Relaxed structures: Pnma SrCaSn(001) on Fddd InOF(100)

2 cells of SrCaSn(001) on 2 of InOF(100), with [100] along [010]; the film is strained by −0.3% and −0.6% in the plane and +0.5% along its normal. The learned potential PET-MAD placed the film on the substrate, for up to three pairs of terminations. DFT then relaxed up to 6 Å on each side of the interface, with the rest of the substrate held and the rest of the film rigid, and the same atoms of each slab alone.

The interface (20 Ca, 44 F, 44 In, 44 O, 20 Sn and 20 Sr atoms), relaxed in r2SCAN+rVV10:
192
Lattice="5.324 6.4843 0 -7.8974 6.4843 0 0 0 57.6" pbc="T T F"
F -6.731 7.365 7.046
F -0.12 7.365 7.046
In 1.622 1.986 8.588
In 0.335 8.47 8.588
O -4.1 8.724 8.572
O 2.511 8.724 8.572
O -4.904 4.08 8.683
O 1.707 4.08 8.683
In -2.83 4.215 9.044
In -4.117 10.7 9.044
F -0.969 5.085 9.172
F -2.255 11.57 9.172
F -0.238 1.673 9.6
F -1.525 8.157 9.6
In -5.718 5.169 10.282
In 0.893 5.169 10.282
O -5.659 7.332 10.336
O 0.952 7.332 10.336
In -3.489 7.76 10.322
In 3.122 7.76 10.322
O -3.494 5.634 10.432
O 3.117 5.634 10.432
F -2.195 3.374 11.091
F -3.482 9.858 11.091
F 1.043 3.311 11.342
F -0.244 9.795 11.342
O -1.085 0.945 12.126
In 1.074 1.32 12.081
O -0.235 5.61 12.093
O -2.372 7.429 12.126
In -0.213 7.805 12.081
O -1.522 12.094 12.093
In -2.377 5.269 12.228
In 4.233 5.269 12.228
F -4.902 8.207 12.943
F 1.709 8.207 12.943
F -4.273 4.923 13.069
F 2.338 4.923 13.069
In -1.709 1.944 13.885
O 0.436 2.356 13.885
O -1.723 4.129 13.885
In 0.422 4.54 13.885
In -2.996 8.429 13.885
O -0.85 8.84 13.885
O -3.01 10.613 13.885
In -0.865 11.024 13.885
F -6.245 6.484 14.766
F -2.939 6.484 14.766
F 0.366 6.484 14.766
F 3.671 6.484 14.766
In 1.597 1.945 15.647
O -2.869 2.356 15.647
O -5.028 4.129 15.647
O 1.582 4.129 15.647
In -2.883 4.54 15.647
In 3.727 4.54 15.647
In 0.31 8.429 15.647
O -4.156 8.84 15.647
F -0.322 1.621 16.527
F -0.965 4.863 16.527
F -1.608 8.105 16.527
F -2.252 11.348 16.527
In -5.657 5.187 17.408
In 0.953 5.187 17.408
O -3.512 5.598 17.408
O 3.098 5.598 17.408
O -5.672 7.371 17.408
O 0.939 7.371 17.408
In -3.527 7.782 17.408
In 3.084 7.782 17.408
F -2.296 3.242 18.288
F 1.009 3.242 18.288
F -3.583 9.726 18.288
F -0.277 9.726 18.288
O -1.08 0.886 19.169
In 1.065 1.298 19.169
In -2.352 5.187 19.169
In 4.259 5.187 19.169
O -6.818 5.598 19.169
O -0.207 5.598 19.169
O -2.366 7.371 19.169
In -0.221 7.782 19.169
F -4.27 4.863 20.05
F 2.34 4.863 20.05
F -4.914 8.105 20.05
F 1.697 8.105 20.05
In -1.709 1.944 20.93
O 0.436 2.356 20.93
O -1.723 4.129 20.93
In 0.422 4.54 20.93
In -2.996 8.429 20.93
O -0.85 8.84 20.93
O -3.01 10.613 20.93
In -0.865 11.024 20.93
F 3.396 6.463 21.766
F -2.794 6.54 21.867
F 0.237 6.46 21.858
F -6.13 6.428 21.969
In -2.964 4.548 22.573
In 3.686 4.559 22.65
O -2.867 2.374 22.726
O 1.549 4.166 22.708
In 0.312 8.371 22.728
O -4.141 8.86 22.698
O 0.278 10.546 22.682
In 1.549 1.992 22.768
F -0.361 1.223 23.292
F -2.268 11.08 23.464
F -1.076 4.904 23.76
F -1.485 8.164 23.911
In -5.771 5.278 24.275
O -3.586 5.629 24.32
In 3.139 7.73 24.387
In -3.512 7.803 24.436
O 3.135 5.519 24.507
O -5.623 7.462 24.485
In 1.029 5.082 24.62
O 0.961 7.319 24.571
F 0.536 3.053 24.916
F -2.449 3.139 25.587
F -3.428 9.613 25.591
F 0.07 9.996 25.622
In -2.11 5.205 25.697
O -1.525 12.081 25.998
O -1.072 0.992 26.111
In 4.312 5.33 26.331
In -0.248 7.878 26.329
In 1.089 1.339 26.351
O -0.18 5.469 26.422
O -2.517 7.213 26.416
F 2.27 3.969 26.699
F -3.011 4.599 27.633
Ca -4.115 8.871 27.599
Sr -5.521 4.861 27.794
Sr -1.834 2.287 27.946
Ca 1.264 5.12 28.242
Ca -1.974 6.234 28.726
Sn 4.311 5.29 29.132
Sn 0.434 8.185 29.105
Sn -4.192 7.225 30.607
Ca -2.069 9.56 30.55
Sn -0.402 3.986 30.68
Sr 0.388 0.673 31.343
Sr -3.667 3.792 31.46
Sr 2.822 4.089 32.227
Sr -0.747 6.941 32.481
Sn 2.581 7.383 33.357
Sn -1.368 10.625 33.357
Ca -0.689 3.397 33.746
Ca -4.638 6.639 33.746
Ca 5.026 6.327 35.105
Ca 1.077 9.569 35.105
Sn 1.756 2.342 35.492
Sn -2.192 5.584 35.492
Sr 1.302 5.815 36.184
Sr -2.647 9.057 36.184
Sr -1.36 2.571 37.493
Sr -5.309 5.813 37.493
Sn 4.42 5.586 38.184
Sn 0.471 8.828 38.184
Ca 2.363 3.084 38.57
Ca -1.585 6.327 38.57
Ca 1.972 6.638 39.932
Ca -1.976 9.881 39.932
Sn -0.081 4.137 40.32
Sn -4.03 7.379 40.32
Sr 0.375 0.669 41.009
Sr -3.573 3.911 41.009
Sr 3.037 3.912 42.32
Sr -0.912 7.154 42.32
Sn 2.581 7.383 43.009
Sn -1.368 10.625 43.009
Ca -0.689 3.397 43.398
Ca -4.638 6.639 43.398
Ca 5.026 6.327 44.757
Ca 1.077 9.569 44.757
Sn 1.756 2.342 45.144
Sn -2.192 5.584 45.144
Sr 1.28 5.791 45.866
Sr -2.668 9.033 45.866
Sr -1.385 2.547 47.129
Sr -5.334 5.789 47.129
Sn 4.443 5.622 47.935
Sn 0.494 8.864 47.935
Ca 2.407 3.14 48.212
Ca -1.542 6.382 48.212
Ca 1.855 6.495 49.687
Ca -2.094 9.737 49.687
Sn -0.126 4.079 49.79
Sn -4.075 7.321 49.79
Sr 0.64 0.986 50.532
Sr -3.309 4.228 50.532

The strained slab of Pnma SrCaSn(001) alone (20 Ca, 20 Sn and 20 Sr atoms), relaxed in r2SCAN+rVV10:
60
Lattice="5.324 6.4843 0 -7.8974 6.4843 0 0 0 35.84" pbc="T T F"
Sr -1.662 2.217 6.661
Sr -5.611 5.459 6.66
Sn 4.428 5.609 7.369
Sn 0.48 8.851 7.369
Ca 2.439 3.187 7.54
Ca -1.51 6.429 7.54
Ca 1.9 6.555 8.969
Ca -2.049 9.797 8.969
Sn -0.143 4.067 9.236
Sn -4.092 7.309 9.236
Sr 0.357 0.651 10.048
Sr -3.591 3.893 10.047
Sr 3.028 3.903 11.334
Sr -0.92 7.145 11.335
Sn 2.548 7.347 12.027
Sn -1.4 10.589 12.027
Ca -0.722 3.361 12.416
Ca -4.67 6.603 12.416
Ca 4.993 6.291 13.775
Ca 1.045 9.534 13.775
Sn 1.724 2.307 14.162
Sn -2.225 5.549 14.162
Sr 1.269 5.779 14.854
Sr -2.68 9.021 14.854
Sr -1.393 2.535 16.163
Sr -5.341 5.777 16.163
Sn 4.387 5.55 16.854
Sn 0.438 8.792 16.854
Ca 2.331 3.049 17.24
Ca -1.618 6.291 17.24
Ca 1.94 6.603 18.602
Ca -2.009 9.845 18.602
Sn -0.114 4.102 18.99
Sn -4.063 7.344 18.99
Sr 0.342 0.633 19.679
Sr -3.606 3.876 19.679
Sr 3.004 3.876 20.989
Sr -0.945 7.118 20.989
Sn 2.548 7.347 21.679
Sn -1.4 10.589 21.679
Ca -0.722 3.361 22.068
Ca -4.67 6.603 22.068
Ca 4.993 6.291 23.427
Ca 1.045 9.534 23.427
Sn 1.724 2.307 23.814
Sn -2.225 5.549 23.814
Sr 1.248 5.756 24.536
Sr -2.701 8.998 24.536
Sr -1.418 2.511 25.799
Sr -5.366 5.753 25.799
Sn 4.41 5.587 26.605
Sn 0.461 8.829 26.605
Ca 2.374 3.104 26.882
Ca -1.575 6.346 26.882
Ca 1.822 6.459 28.357
Ca -2.127 9.701 28.357
Sn -0.159 4.044 28.46
Sn -4.108 7.286 28.46
Sr 0.607 0.95 29.202
Sr -3.342 4.192 29.202
